Relaxed crystal structures

ThIr (Cmcm), relaxed in r2SCAN:
{"group": "Cmcm", "cell": {"a": 3.917, "b": 11.468, "c": 4.176}, "sites": [["Th", "4c", 0, 0.1365, 0.25], ["Ir", "4c", 0, 0.4018, 0.25]]}

ThCo (Cmcm), relaxed in r2SCAN:
{"group": "Cmcm", "cell": {"a": 3.69, "b": 11.252, "c": 3.933}, "sites": [["Th", "4c", 0, 0.1322, 0.25], ["Co", "4c", 0, 0.4088, 0.25]]}

Th2ReOs3 (R-3m), relaxed in r2SCAN:
{"group": "R-3m", "cell": {"a": 5.71, "c": 12.263}, "sites": [["Th", "6c", 0, 0, 0.3735], ["Re", "3a", 0, 0, 0], ["Os", "9d", 0.5, 0, 0.5]]}

ThOs2 (Fd-3m), relaxed in r2SCAN:
{"group": "Fd-3m", "origin": 2, "cell": {"a": 7.694}, "sites": [["Th", "8a", 0.125, 0.125, 0.125], ["Os", "16d", 0.5, 0.5, 0.5]]}

Th3Os3Ir4B2 (R3m), relaxed in r2SCAN:
{"group": "R3m", "cell": {"a": 5.465, "c": 22.915}, "sites": [["Th", "3a", 0, 0, 0], ["Th", "3a", 0, 0, 0.1425], ["Th", "3a", 0, 0, 0.8557], ["Ir", "3a", 0, 0, 0.5006], ["B", "3a", 0, 0, 0.3337], ["B", "3a", 0, 0, 0.6663], ["Ir", "9b", 0.4985, 0.5015, 0.0673], ["Os", "9b", 0.5005, 0.4995, 0.9305]]}

ThIr2C (P6222), relaxed in r2SCAN:
{"group": "P6_222", "cell": {"a": 5.36, "c": 7.971}, "sites": [["Th", "3c", 0.5, 0, 0], ["Ir", "6i", 0.1618, 0.3236, 0], ["C", "3d", 0.5, 0, 0.5]]}

Th2ReOs3 (P63/mmc), relaxed in r2SCAN:
{"group": "P6_3/mmc", "cell": {"a": 5.651, "c": 8.308}, "sites": [["Th", "4f", "1/3", "2/3", 0.0652], ["Re", "2a", 0, 0, 0], ["Os", "6h", 0.8326, 0.6652, 0.25]]}

Th2ReOs3 (Cmcm), relaxed in r2SCAN:
{"group": "Cmcm", "cell": {"a": 5.677, "b": 8.78, "c": 9.254}, "sites": [["Th", "8f", 0, 0.3338, 0.0664], ["Os", "4a", 0, 0, 0], ["Re", "4c", 0, 0.8371, 0.25], ["Os", "8g", 0.254, 0.0914, 0.25]]}

ThWOs2 (R-3m), relaxed in r2SCAN:
{"group": "R-3m", "cell": {"a": 5.629, "c": 24.858}, "sites": [["Th", "3a", 0, 0, 0], ["Th", "6c", 0, 0, 0.1408], ["W", "3b", 0, 0, 0.5], ["W", "6c", 0, 0, 0.3341], ["Os", "18h", 0.5005, 0.4995, 0.0827]]}

ThIrPtB (P3212), relaxed in r2SCAN:
{"group": "P3_212", "cell": {"a": 5.444, "c": 8.065}, "sites": [["Th", "3a", 0.5009, 0.4991, "2/3"], ["Ir", "3a", 0.1553, 0.8447, "2/3"], ["Pt", "3a", 0.8474, 0.1526, "2/3"], ["B", "3b", 0.4865, 0.5135, "1/6"]]}

Th2ReOs3 (Amm2), relaxed in r2SCAN:
{"group": "Amm2", "cell": {"a": 9.239, "b": 5.16, "c": 9.68}, "sites": [["Th", "4c", 0.1864, 0, 0.3333], ["Th", "4c", 0.3197, 0, 0.6653], ["Os", "4c", 0.2518, 0, 0.0047], ["Os", "2a", 0, 0, 0.8175], ["Re", "4d", 0, 0.2509, 0.077], ["Os", "2b", 0.5, 0, 0.1624], ["Os", "4e", 0.5, 0.2559, 0.911]]}
